Relaxed structures: RaCa2As2

Films of RaCa2As2 were cut with (11-20) or (10-11) faces. Each has the bulk's composition, and bare surfaces. Indices refer to the conventional cell of the ordered crystal (P-3m1). The in-plane lattice was held at the bulk's, and all atoms relaxed.

RaCa2As2 (P-3m1), relaxed in PBEsol:
{"group": "P-3m1", "cell": {"a": 4.866, "c": 8.079}, "sites": [["As", "2d", "1/3", "2/3", 0.7384], ["Ca", "2d", "1/3", "2/3", 0.3654], ["Ra", "1a", 0, 0, 0]]}

RaCa2As2 (P-3m1), relaxed in r2SCAN:
{"group": "P-3m1", "cell": {"a": 4.91, "c": 8.207}, "sites": [["As", "2d", "1/3", "2/3", 0.7359], ["Ca", "2d", "1/3", "2/3", 0.3661], ["Ra", "1a", 0, 0, 0]]}

The (11-20) surface of RaCa2As2 (P-3m1), 12.2 Å film, relaxed in HSE06:
25
Lattice="8.1941 0 0 0 8.5151 0 0 0 22.7321" pbc="T T F"
Ca 5.12 1.304 6.526
As 2.219 1.456 6.53
As 5.975 7.059 6.53
Ca 3.074 7.211 6.526
Ra 0 4.258 6.641
Ra 0 0 8.797
Ca 3.017 2.816 8.924
As 6.093 2.852 8.86
As 2.101 5.663 8.86
Ca 5.177 5.699 8.924
As 2.18 1.432 11.366
Ca 5.236 1.386 11.366
Ra 0 4.258 11.366
Ca 2.958 7.129 11.366
As 6.014 7.083 11.366
Ca 3.017 2.816 13.808
Ca 5.177 5.699 13.808
Ra 0 0 13.935
As 6.093 2.852 13.872
As 2.101 5.663 13.872
Ra 0 4.258 16.091
Ca 5.12 1.304 16.206
As 2.219 1.456 16.202
As 5.975 7.059 16.202
Ca 3.074 7.211 16.206

The (11-20) surface of RaCa2As2 (P-3m1), 12.2 Å film, relaxed in PBEsol:
25
Lattice="8.0794 0 0 0 8.4276 0 0 0 22.7321" pbc="T T F"
Ca 5.059 1.3 6.559
As 2.181 1.44 6.587
As 5.898 6.988 6.587
Ca 3.021 7.128 6.559
Ra 0 4.214 6.686
Ra 0 0 8.837
As 6.017 2.82 8.889
As 2.063 5.607 8.889
Ca 2.975 2.788 8.951
Ca 5.104 5.64 8.951
As 2.136 1.413 11.366
Ca 5.162 1.376 11.366
Ra 0 4.214 11.366
As 5.943 7.014 11.366
Ca 2.917 7.052 11.366
Ca 2.975 2.788 13.781
As 6.017 2.82 13.843
As 2.063 5.607 13.843
Ca 5.104 5.64 13.781
Ra 0 0 13.895
Ra 0 4.214 16.046
As 2.181 1.44 16.146
As 5.898 6.988 16.146
Ca 5.059 1.3 16.173
Ca 3.021 7.128 16.173

The (11-20) surface of RaCa2As2 (P-3m1), 12.2 Å film, relaxed in r2SCAN:
25
Lattice="8.2066 0 0 0 8.504 0 0 0 22.7321" pbc="T T F"
Ca 5.124 1.306 6.53
As 2.233 1.449 6.548
As 5.974 7.055 6.548
Ca 3.083 7.198 6.53
Ra 0 4.252 6.632
Ra 0 0 8.808
Ca 3.027 2.817 8.931
As 6.092 2.847 8.865
As 2.115 5.657 8.865
Ca 5.179 5.687 8.931
As 2.194 1.427 11.366
Ca 5.241 1.388 11.366
Ra 0 4.252 11.366
Ca 2.966 7.116 11.366
As 6.012 7.077 11.366
Ca 3.027 2.817 13.801
Ca 5.179 5.687 13.801
Ra 0 0 13.924
As 6.092 2.847 13.867
As 2.115 5.657 13.867
Ra 0 4.252 16.101
Ca 5.124 1.306 16.202
As 2.233 1.449 16.184
As 5.974 7.055 16.184
Ca 3.083 7.198 16.202

The (10-11) surface of RaCa2As2 (P-3m1), 11.2 Å film, relaxed in HSE06:
15
Lattice="4.9162 0 0 -2.4581 9.2342 0 0 0 22.7244" pbc="T T F"
Ca 0 7.171 6.64
As 2.458 8.574 7.306
Ra 2.458 2.04 7.585
As 0 4.523 7.899
Ca 2.458 5.889 8.814
Ca 2.458 9.191 10.197
As 2.458 1.379 11.005
Ra 0 3.95 11.362
As 2.458 6.52 11.72
Ca 0 7.943 12.527
Ca 2.458 2.011 13.91
As 0 3.376 14.826
Ra 2.458 5.86 15.14
As 0 8.56 15.418
Ca 0 0.728 16.084

The (10-11) surface of RaCa2As2 (P-3m1), 11.2 Å film, relaxed in PBEsol:
15
Lattice="4.8657 0 0 -2.4328 9.1122 0 0 0 22.7244" pbc="T T F"
Ca 0 7.058 6.683
As 2.433 8.452 7.355
Ra 2.433 1.995 7.619
As 0 4.443 7.942
Ca 2.433 5.799 8.85
Ca 2.433 9.068 10.21
As 2.433 1.371 11
Ra 0 3.898 11.362
As 2.433 6.424 11.724
Ca 0 7.839 12.515
Ca 2.433 1.996 13.875
As 0 3.353 14.782
Ra 2.433 5.8 15.106
As 0 8.455 15.369
Ca 0 0.738 16.042

The (10-11) surface of RaCa2As2 (P-3m1), 11.2 Å film, relaxed in r2SCAN:
15
Lattice="4.9098 0 0 -2.4549 9.2427 0 0 0 22.7244" pbc="T T F"
Ca 0 7.182 6.642
As 2.455 8.579 7.32
Ra 2.455 2.045 7.578
As 0 4.546 7.904
Ca 2.455 5.904 8.815
Ca 2.455 9.199 10.202
As 2.455 1.372 11.01
Ra 0 3.953 11.362
As 2.455 6.535 11.714
Ca 0 7.951 12.523
Ca 2.455 2.003 13.909
As 0 3.361 14.82
Ra 2.455 5.862 15.146
As 0 8.57 15.404
Ca 0 0.725 16.083
